Relaxed structures: amorphous Al0.9Ho0.1O1.29N0.14 on GaN

The learned potential PET-MAD made the insulator by melting and quenching. DFT then relaxed each cell, the stacks only partly.

A cell of the glass alone (Al44Ho5N7O63), relaxed in r2SCAN:
119
Lattice="11.4271 0.1437 -0.0425 0.1437 11.0413 -0.1575 -0.0425 -0.1575 11.2812" pbc="T T T"
Al 8.743 10.966 0
O 5.755 8.311 0.079
Al 9.822 6.725 0.197
Al 0.901 4.557 0.25
Al 6.759 6.744 0.303
O 10.699 5.222 0.426
Al 3.963 8.049 0.47
O 7.005 10.822 0.58
O 9.114 1.632 0.689
O 0.268 0.045 0.777
O 3.286 9.575 0.942
Al 2.825 0.292 1.04
Al 11.325 9.449 0.985
O 4.533 0.921 1.204
N 8.258 6.393 1.223
O 1.947 1.793 1.328
Ho 9.166 3.957 1.348
O 10.375 7.916 1.395
O 9.709 10.363 1.398
Al 10.554 1.162 1.715
O 11.118 2.895 1.713
O 1.736 4.64 1.828
O 3.306 7.347 1.949
Al 6.897 10.263 2.311
Al 1.375 2.951 2.501
Al 2.909 5.752 2.631
Al 9.083 7.469 2.569
O 0.934 9.185 2.628
Al 2.745 9.176 2.656
O 8.036 8.987 2.793
O 2.761 0.015 2.991
Al 4.438 1.001 3.009
O 4.293 4.834 2.997
Al 9.26 10.45 3.129
O 7.757 0.502 3.307
O 8.421 3.456 3.312
O 5.46 10.439 3.284
O 10.584 0.57 3.375
O 5.741 2.257 3.483
O 3.247 2.351 3.487
Al 7.449 2.13 3.88
Al 4.507 3.479 3.963
Al 0.19 10.074 3.981
O 2.043 6.358 4.095
N 9.915 6.629 4.05
O 0.946 2.635 4.188
O 3.443 8.887 4.33
Al 2.16 1.167 4.43
O 10.038 9.651 4.467
Al 0.319 6.443 4.694
O 4.921 6.708 4.774
Al 4.705 10.035 4.883
Ho 9.291 4.596 5.02
O 1.333 10.8 5.015
Al 3.33 7.236 5.054
O 3.845 0.582 5.263
Al 6.372 6.442 5.513
O 7.618 2.253 5.669
O 7.051 4.799 5.689
O 0.103 4.961 5.687
O 0.47 7.93 5.711
O 4.594 3.278 5.767
O 7.309 7.933 5.762
O 10.205 2.759 5.88
Al 0.521 3.183 5.932
Ho 9.482 8.164 5.856
O 1.954 1.844 6.237
O 5.604 9.886 6.426
Al 3.776 1.8 6.545
Al 6.271 3.12 6.492
O 3.014 7.299 6.747
Al 1.15 0.271 6.84
Al 9.014 1.67 6.751
O 9.056 5.705 7.114
Al 1.601 8.243 7.118
Al 6.23 8.361 7.244
O 8.035 0.207 7.31
O 5.532 1.606 7.349
O 11.021 0.816 7.422
O 6.225 6.518 7.363
Al 7.424 5.226 7.526
O 2.239 10.121 7.629
Al 6.231 0.003 7.832
O 9.859 9.051 7.791
N 0.626 3.525 7.906
Ho 11 5.695 8.112
N 6.403 3.874 8.2
O 3.353 1.581 8.323
O 9.2 2.533 8.318
Al 10.974 2.306 8.374
N 0.685 7.49 8.446
O 4.97 8.224 8.549
O 7.171 9.332 8.521
Al 8.778 10.225 8.571
Al 4.79 2.685 8.807
O 3.615 4.059 8.806
Ho 4.54 6.097 8.832
Al 3.204 -0.044 9.07
Al 1.926 3.804 9.14
Al 10.642 8.447 9.341
N 5.18 10.832 9.427
O 9.859 6.859 9.762
Al 5.783 9.132 9.759
O 8.01 0.574 9.857
Al 1.527 7.178 10.009
O 10.842 1.772 10.054
Al 9.018 2.031 10.093
Al 6.646 3.92 10.073
O 1.306 5.379 10.063
O 9.53 9.659 10.156
O 3.23 7.21 10.329
O 5.615 2.418 10.38
O 2.299 0.265 10.522
N 5.929 5.518 10.457
O 1.462 3.007 10.619
O 8.234 3.527 10.65
O 0.498 8.323 10.862
Al 5.593 0.754 11.097
Al 0.922 1.326 11.087

A cell of the glass alone (Al44Ho5N7O63), relaxed in r2SCAN:
119
Lattice="11.1049 -0.1748 -0.1087 -0.1748 11.4667 -0.0546 -0.1087 -0.0546 10.8784" pbc="T T T"
Ho 9.48 0.566 -0.034
O 8.077 5.33 0.018
Al 7.574 3.654 0.136
O 1.139 5.854 0.104
Al 0.393 7.534 0.215
Al 7.033 9.963 0.175
O 0.806 2.348 0.347
Al 4.656 3.601 0.346
Ho 3.315 6.169 0.318
O 4.126 8.232 0.285
Al 0.657 4.146 0.531
O 7.199 0.195 0.734
Al 5.523 0.785 0.669
O 10.126 4.204 1.143
Al 9.398 5.879 1.205
O 1.008 8.729 1.448
O 4.928 2.24 1.454
Al 4.602 9.327 1.511
Al 0.456 10.447 1.519
O 4.688 4.877 1.615
O 4.406 11.114 1.57
N 6.417 9.19 1.784
O 7.575 3.301 1.882
O 1.449 3.875 2.126
O 10.226 1.59 2.231
Al 1.033 2.085 2.332
Al 9.273 3.159 2.323
O 10.947 6.361 2.315
O 8.514 6.897 2.327
O 10.001 10.167 2.261
N 1.588 0.243 2.589
N 2.686 6.529 2.581
Al 7.065 7.708 2.66
Al 2.065 8.193 2.817
O 3.384 9.345 2.807
Al 3.142 11.149 2.81
Al 1.216 5.482 2.891
Al 9.816 0.149 3.248
Ho 5.766 3.333 3.164
Al 6.916 10.285 3.228
O 5.889 6.591 3.294
Al 4.152 5.853 3.415
O 8.093 0.261 3.477
Ho 10.035 7.966 3.606
O 9.353 3.831 3.869
O 7.87 8.888 3.893
O 1.103 8.643 4.206
O 1.342 2.21 4.313
O 4.069 4.221 4.26
O 0.867 4.995 4.525
O 3.372 0.176 4.559
Al 1.44 0.444 4.618
O 10.683 0.107 4.728
O 5.944 10.706 4.665
O 6.228 1.939 4.77
Al 10.248 4.743 4.957
Al 6.181 6.268 5.045
O 6.759 4.639 5.113
Al 7.52 0.654 5.182
N 4.307 6.461 5.349
Al 1.252 3.536 5.434
O 9.888 6.382 5.356
Al 4.412 10.912 5.617
Al 7.894 9.124 5.74
Al 1.814 9.21 5.724
O 3.591 9.255 5.748
O 9.747 8.804 5.81
Al 7.006 3.101 5.853
Al 3.877 4.829 5.987
N 6.657 7.749 5.984
O 1.127 10.795 6.018
O 8.347 10.842 5.954
O 8.352 2.002 6.055
Al 10.288 10.544 6.186
O 10.829 3.655 6.304
Al 4.686 7.97 6.258
O 2.466 3.94 6.595
Al 10.418 7.313 6.774
O 1.058 8.228 6.933
N 4.773 11.287 7.331
O 6.564 3.221 7.555
O 4.417 4.799 7.734
Al 6.773 7.667 7.811
O 0.324 6.209 7.917
O 7.469 9.378 7.871
Al -0.058 4.537 8.023
O 5.031 8.083 7.994
O 10.459 10.097 7.998
O 3.874 2.147 8.196
Ho 8.686 2.31 8.221
O 9.142 7.472 8.171
Al 6.174 10.691 8.332
Al 3.035 3.676 8.4
Al 5.962 4.604 8.542
Al 1.467 7.437 8.457
Al 3.575 0.273 8.632
O 9.427 4.479 8.599
O 6.994 6.078 8.587
O 7.137 0.792 8.697
Al 9.091 9.219 8.729
Al 5.614 1.904 8.752
O 1.12 3.475 8.838
O 1.8 0.557 8.889
O 10.29 1.163 8.935
O 2.982 7.104 9.149
O 2.816 9.952 9.07
Al 0.945 10.321 9.268
Al 8.732 5.969 9.373
Al 4.027 8.652 9.407
Al 0.785 1.816 9.508
O 0.643 8.466 9.648
O 5.678 9.723 9.818
O 4.758 0.758 9.958
N 5.923 3.455 10.003
O 3.227 4.102 10.201
O 8.511 9.799 10.287
O 8.574 2.411 10.447
O 9.749 6.846 10.676
O 0.125 10.925 10.769

A cell of the glass alone (Al44Ho5N7O63), relaxed in r2SCAN:
119
Lattice="11.307 0.0171 0.2515 0.0171 11.5313 -0.0123 0.2515 -0.0123 11.2442" pbc="T T T"
O 1.897 3.356 0.481
O 8.995 7.399 0.572
Al 10.63 8.167 0.597
O 3.512 5.737 0.704
Al 2.228 8.986 0.805
O 4.736 11.107 0.876
O 0.89 7.84 1.098
Al 3.336 4.095 1.201
O 8.989 0.43 1.269
N 4.912 3.163 1.302
Al 10.135 4.534 1.453
O 3.834 8.408 1.514
Al 10.123 10.585 1.591
O 6.787 9.019 1.675
Al 5.193 9.606 1.815
O 10.957 2.959 1.874
O 8.513 4.257 1.884
O 2.162 10.225 1.939
Al 3.665 6.739 2.099
Al 8.212 8.124 2.078
O 2.293 1.355 2.161
Ho 6.588 4.973 2.162
O 9.738 9.048 2.19
Al 9.958 1.588 2.252
Al 1.309 2.809 2.318
Ho 4.485 1.237 2.408
O 11.044 0.203 2.535
O 10.764 5.782 2.624
O 2.43 4.084 2.83
Al 1.423 11.498 2.752
Al 0.62 7.25 2.876
O 5.095 6.38 3.081
N 2.339 6.805 3.376
O 4.717 10.257 3.432
N 8.128 6.939 3.471
O 0.615 8.948 3.534
O 6.428 0.708 3.637
O 9.064 2.108 3.581
O 6.263 3.457 3.907
Al 7.401 2.098 4.034
Al 9.563 6.004 4.033
Ho 2.777 9.161 3.992
O 0.726 2.328 4.078
Al 2.321 5.188 4.215
O 1.988 11.339 4.406
O 3.735 2.069 4.472
Al 6.047 10.732 4.505
Al 4.888 6.39 4.839
O 6.972 9.356 4.818
Al 2.11 1.478 4.917
O 10.92 6.962 4.862
Al 4.83 3.329 4.954
Al 7.481 7.755 5.012
O 3.933 4.866 5.076
Al 11.394 8.708 5.421
Ho 10.059 2.693 5.453
O 6.474 6.25 5.532
O 4.116 7.784 5.542
O 1.18 4.93 5.585
O 7.922 1.943 5.718
N 9.373 4.927 5.683
O 1.686 8.772 5.919
O 10.107 9.55 6.152
O 5.595 11.5 6.152
Al 10.944 5.811 6.379
Al 6.574 1.383 6.605
O 1.831 1.787 6.635
O 5.502 2.816 6.557
Al 7.813 5.663 6.601
O 8.354 7.392 6.619
Al 3.003 8.144 6.814
O 10.432 1.499 7.287
Al 9.582 8.449 7.326
Ho 1.881 3.835 7.409
O 11.028 7.301 7.462
Al 5.204 10.515 7.593
O 3.619 9.67 7.672
Al 0.691 1.126 7.865
O 6.549 9.534 7.865
Al 5.495 3.813 8.015
O 3.884 4.473 8.01
O 6.751 5.074 7.98
O 7.356 1.088 8.136
O 11.248 4.994 8.15
Al 9.087 1.555 8.423
N 2.574 7.319 8.419
N 0.758 10.946 8.461
Al 0.746 6.626 8.656
Al 2.17 9.967 8.756
O 1.024 2.506 9.021
O 9.02 3.15 8.956
O 9.422 9.074 9.012
O 4.856 0.05 9.122
Al 3.438 5.753 9.108
O 8.861 5.865 9.283
O 5.582 2.748 9.414
Al 9.932 4.505 9.352
O 1.854 5.086 9.507
O 4.942 6.574 9.493
Al 6.973 9.309 9.511
Al 6.309 1.018 9.569
Al 6.875 6.01 9.607
Al 4.062 8.138 9.576
Al 10.548 10.437 9.558
O 9.566 0.421 9.735
O 7.436 7.675 9.885
Al 9.208 7.418 10.033
O 11.097 7.372 10.188
O 5.354 9.118 10.212
N 2.897 9.502 10.345
O 7.232 10.906 10.27
Al 1.149 3.667 10.361
Al 4.457 10.573 10.559
O 10.826 4.391 10.941
Al 8.341 0.451 11.04
O 7.204 1.768 10.98
Al 6.183 3.254 11.041
O 6.75 4.914 11.002
O 10.856 9.924 11.25

A cell of the glass alone (Al44Ho5N7O63), relaxed in r2SCAN:
119
Lattice="11.3189 0.0982 0.4917 0.0982 11.1881 0.0843 0.4917 0.0843 11.1783" pbc="T T T"
N 5.91 3.087 0.283
O 6.234 6.386 0.421
Ho 8.311 5.187 0.54
O 1.616 5.031 0.641
O 1.927 10.1 0.61
O 2.664 7.176 1.048
Al 9.989 8.087 1.028
Ho 1.929 1.233 1.158
Al 6.796 8.069 1.324
O 10.263 4.491 1.423
O 8.432 7.454 1.509
Al 1.815 8.631 1.544
O 7.423 1.458 1.629
O 4.112 4.935 1.647
O 5.018 0.431 1.678
Al 5.737 2.112 1.849
O 6.682 9.749 1.883
O 11.286 2.314 1.966
Al 5.635 5.706 1.981
Al 2.422 5.6 2.144
O 11.356 8.175 2.193
O 7.109 4.85 2.341
O 5.545 7.396 2.573
O 2.644 2.266 2.843
Al 8.417 1.068 2.983
O 2.86 8.944 2.973
O 1.324 0.169 3.139
Al 10.484 3.635 3.065
Al 5.995 10.745 3.124
O 9.711 11.044 3.152
O 1.023 6.243 3.286
O 5.304 2.727 3.403
O 8.892 2.706 3.436
Al 4.38 8.201 3.633
Al 8.011 4.236 3.674
O 2.801 4.768 3.756
O 0.392 3.426 3.863
Al 11.228 7.676 3.916
Al 3.719 3.19 4.036
O 9.572 4.999 3.992
O 7.102 0.425 4.075
Al 1.32 1.859 4.112
O 0.366 9.216 4.057
Al 2.045 9.946 4.176
Al 11.042 10.994 4.166
O 5.085 9.739 4.303
Al 1.146 4.892 4.475
O 3.83 7.153 4.819
O 7.303 5.043 5.038
O 10.104 7.197 5.13
O 11.097 1.064 5.328
O 2.533 2.435 5.321
O 4.516 4.255 5.428
Al 3.453 5.68 5.631
Al 8.983 5.766 5.584
Al 7.143 0.851 5.8
N 2.676 10.292 5.802
Al 6.15 4.154 5.949
Al 4.464 10.222 5.968
O 6.797 2.516 6.22
N 1.638 5.057 6.246
O 5.769 11.275 6.526
O 8.646 0.577 6.773
Al 1.958 3.247 6.804
O 8.21 6.977 6.752
Ho 9.897 8.38 6.917
Al 10.554 0.715 7.019
O 9.132 4.672 7.049
O 11.177 10.151 7.045
Al 1.503 9.773 7.103
N 0.461 2.109 7.342
N 3.695 6.231 7.397
Al 1.679 6.412 7.707
O 4.593 9.51 7.706
N 6.252 4.559 7.792
O 2.169 8.29 7.82
Al 6.687 2.801 8.002
Al 7.724 5.791 7.99
Al 3.922 7.879 7.975
O 3.347 3.422 8.094
O 11.211 7.001 8.089
Al 4.465 4.893 8.307
Al 5.63 10.948 8.387
O 7.274 10.229 8.452
O 5.49 1.626 8.577
Al 8.269 0.451 8.736
Al 1.191 1.184 8.718
Ho 10.019 3.56 8.681
O 6.682 7.166 8.849
O 1.168 10.512 8.759
O 9.982 0.337 8.894
O 8.109 2.294 8.853
O 2.881 0.872 9.02
O 9.195 8.375 9.066
Al 3.943 2.187 9.258
Al 7.508 8.681 9.273
Al 10.123 6.952 9.446
O 8.916 5.611 9.463
O 1.726 6.141 9.523
O 4.105 7.835 9.81
Ho 3.151 9.939 9.848
N 4.562 5.314 10.106
Al 5.644 6.817 10.216
O 5.13 10.724 10.158
O 11.624 3.948 10.261
Al 11.003 10.848 10.305
O 7.636 0.428 10.49
Al 3.079 6.298 10.648
O 11.638 1.248 10.791
Al 0.668 5.239 10.797
O 3.668 2.632 10.941
O 6.835 8.889 10.883
Al 7.836 2.128 11.033
O 9.347 3.038 10.99
O 10.746 6.72 11.089
Al 4.805 3.974 11.33
O 10.566 9.587 11.29
Al 6.461 10.663 11.46
Al 11.03 2.842 11.573

A cell of the glass alone (Al44Ho5N7O63), relaxed in r2SCAN:
119
Lattice="10.7939 -0.062 -0.1764 -0.062 11.7834 -0.0761 -0.1764 -0.0761 11.2339" pbc="T T T"
O 10.52 6.628 0.022
Al 9.014 5.76 0.119
N 2.644 10.804 0.14
Al 0.705 10.848 0.228
Al 6.785 0.16 0.296
O 0.376 4.107 0.523
O 4.994 6.47 0.466
O 7.776 6.941 0.543
Al 9.794 2.977 0.567
Al 5.953 7.956 0.632
O 8.309 11.055 0.629
Al 3.316 7.247 0.809
N 5.501 3.504 0.902
O 2.584 5.532 1.072
O 4.378 8.732 1.141
O 8.738 4.334 1.206
O 7.464 1.43 1.395
O 5.605 11.096 1.447
Al 3.895 10.418 1.468
Al 0.297 7.635 1.562
O 0.087 11.312 1.814
Al 9.203 0.261 1.933
Al 1.156 4.81 1.93
O 1.967 8.163 1.852
O 9.999 1.927 1.982
O 6.907 8.766 1.995
Al 8.268 7.669 2.112
Al 6.469 2.62 2.201
O 9.823 8.328 2.264
Ho 3.926 4.04 2.397
O 0.475 6.207 2.652
Al 6.713 10.4 2.652
O 1.756 3.519 2.962
Al 8.604 4.559 3.011
N 2.969 10.599 3.108
O 8.255 11.143 3.22
Al 1.169 11.292 3.215
N 8.183 6.352 3.326
O 5.191 2.275 3.437
O 7.204 3.641 3.485
Al 2.23 8.842 3.476
Al 0.317 2.698 3.79
N 4.985 5.373 3.777
N 10.014 4.146 4.025
O 0.752 9.729 4.026
O 0.771 0.961 4.144
Al 6.594 6.394 4.122
O 5.703 10.381 4.105
Ho 10.278 6.633 4.284
Al 4.054 10.921 4.548
Al 5.999 4.127 4.804
Al 4.141 6.64 4.849
N 2.675 7.709 4.833
O 5.688 7.746 4.763
Al 5.724 1.531 5.011
Al 8.206 11.327 5.025
O 7.292 0.919 5.265
O 4.27 0.666 5.415
O 9.936 11.254 5.514
O 6.902 5.436 5.642
Al 5.858 9.295 5.637
Al -0.037 9.737 5.572
O 9.673 8.355 5.662
O 0.299 2.614 5.874
Al 10.208 4.014 5.865
O 7.548 9.887 5.893
O 4.137 9.84 6.001
Al 0.429 0.906 6.052
O 5.649 2.974 6.051
O -0.094 5.762 6.347
O 1.995 0.16 6.417
O 4.512 5.948 6.442
Al 2.806 8.691 6.408
O 1.29 9.576 6.717
Al 8.385 8.621 6.901
Al 6.347 6.46 7.027
Al 3.491 0.876 7.071
O 6.161 8.37 7.258
O 8.136 6.869 7.351
O 3.434 2.591 7.468
O 9.355 4.178 7.528
Al 9.661 5.995 7.553
Al 5.349 2.641 7.835
O 5.173 0.796 7.875
O 3.449 7.902 7.898
Al 1.349 11.092 7.869
O 0.113 0.642 7.976
Al 3.762 6.167 7.986
O 9.179 9.186 8.39
O 6.864 3.106 8.566
O 5.438 6.35 8.698
O 2.808 0.158 8.771
O 2.717 5.109 8.816
Al 5.168 8.339 8.764
Al 2.767 3.295 8.936
Al 8.448 3.542 8.909
O -0.077 6.908 8.868
O 1.001 3.216 9.139
O 1.255 9.769 9.119
Al 5.151 11.484 9.163
Al -0.103 8.635 9.325
O 4.304 9.872 9.25
Al 0.046 1.75 9.377
O 4.621 3.475 9.427
O 6.771 11.126 9.755
O 8.227 5.005 9.884
O 9.357 2.407 10.021
Al 2.733 9.373 10.047
Ho 1.085 5.47 10.203
O 6.2 8.411 10.229
Ho 8.084 9.52 10.296
Al 2.436 0.534 10.476
Ho 5.971 4.98 10.477
O 2.428 7.658 10.483
O 0.619 0.552 10.591
O 5.058 0.76 10.7
O 2.849 2.226 10.675
O 10.376 9.266 10.797
Al 4.577 2.422 10.867

A cell of the glass alone (Al44Ho5N7O63), relaxed in r2SCAN:
119
Lattice="11.2606 -0.0646 0.0225 -0.0646 10.7923 0.0147 0.0225 0.0147 11.538" pbc="T T T"
O 10.045 6.756 0.101
Al 9.514 8.419 0.079
O 1.907 0.108 0.166
Al 9.741 2.298 0.252
O 11.113 9.096 0.304
N 4.296 1.035 0.531
O 2.288 3.307 0.479
O 6.608 3.872 0.473
O 0.138 1.712 0.691
Al 3.226 10.299 1.017
O 6.92 6.588 1.07
N 10.365 3.947 1.258
O 3.842 8.664 1.286
Al 0.74 3.216 1.407
Al 10.411 5.743 1.422
O 6.317 9.237 1.442
O 8.756 8.858 1.585
O 8.705 2.078 1.706
O 0.781 6.548 1.671
Al 7.387 7.901 2.004
Ho 7.971 0.126 2.22
Al 6.359 3.356 2.156
Al 4.497 1.619 2.294
O 4.599 3.562 2.318
Al 9.189 3.504 2.638
Al 4.971 9.282 2.649
N 6.289 1.652 2.832
O 1.437 3.991 2.83
O 3.735 10.554 2.778
O 9.634 5.856 3.033
O 7.536 4.319 3.089
Al 1.442 5.761 3.08
O 3.196 5.761 3.138
Al 3.161 3.752 3.335
O 3.007 1.932 3.353
O 0.91 10.59 3.616
O 7.273 7.462 3.716
Al 8 5.878 3.83
O 4.863 8.109 3.928
O 6.302 10.109 3.857
Al 2.558 0.307 3.982
O 9.108 10.554 4.018
O 9.736 3.469 4.326
Al 3.802 6.796 4.367
Al 10.739 10.101 4.435
Al 6.293 0.992 4.528
Al 10.275 5.129 4.649
N 0.737 5.745 4.858
O 2.46 7.849 4.991
O 10.611 8.331 5.024
Al 6.379 8.728 4.977
O 3.265 4.079 5.102
O 5.002 1.72 5.423
N 8.765 5.848 5.523
Al 0.832 7.492 5.516
O 3.005 10.363 5.507
O 7.633 1.158 5.73
O 7.988 8.936 5.844
O 4.49 6.59 5.938
Al 9.16 7.621 5.899
O 10.592 0.199 6.013
Ho 8.198 3.28 6.018
Al 4.653 3.364 6.014
Al 1.713 4.469 5.984
Al 3.663 8.764 6.036
Al 8.717 10.629 6.004
O 6.248 4.127 6.199
O 0.657 3.135 6.261
O 5.33 9.38 6.294
Al 0.222 1.553 6.854
Ho 4.063 0.661 7.099
O 0.609 7.751 7.22
O 1.752 0.928 7.526
N 3.774 2.861 7.513
O 2.174 5.409 7.497
Al 3.702 6.422 7.51
Ho 7.025 5.761 7.775
O 9.163 7.437 7.76
N 3.492 8.26 7.881
O 10.102 1.877 8.04
O 8.509 4.067 7.957
O 8.77 10.281 8.039
O 6.642 7.989 8.228
O 4.933 5.45 8.319
Al 10.742 6.884 8.339
Al 2.279 2.328 8.525
Al 5.137 8.896 8.523
O 10.9 5.177 8.618
Al 8.18 8.714 8.595
Al 10.046 3.558 8.801
Al 4.58 3.786 8.835
Ho 1.539 9.121 8.856
O 5.075 10.655 8.857
Al 9.857 0.464 9.15
Al 1.379 4.865 9.116
O 0.826 3.168 9.154
O 0.154 10.705 9.511
O 3.272 1.502 9.73
O 5.839 2.743 9.673
O 3.125 4.211 9.719
O 0.007 7.837 9.666
O 6.96 5.288 9.965
Al 5.247 1.036 10.302
O 9.056 3.175 10.345
Al 7.31 3.583 10.337
O 5.243 8.489 10.417
O 8.202 8.754 10.415
O 1.422 5.718 10.738
O 2.325 8.158 10.763
O 9.633 0.658 10.932
O 6.725 0.305 10.966
Al 6.614 9.4 11.141
Al 0.155 0.081 11.326
Al 2.883 4.871 11.294
Al 0.695 7.414 11.303
Al 3.919 7.744 11.333
Al 2.759 1.701 11.367
Al 6.15 5.578 11.523
O 4.314 5.966 11.538
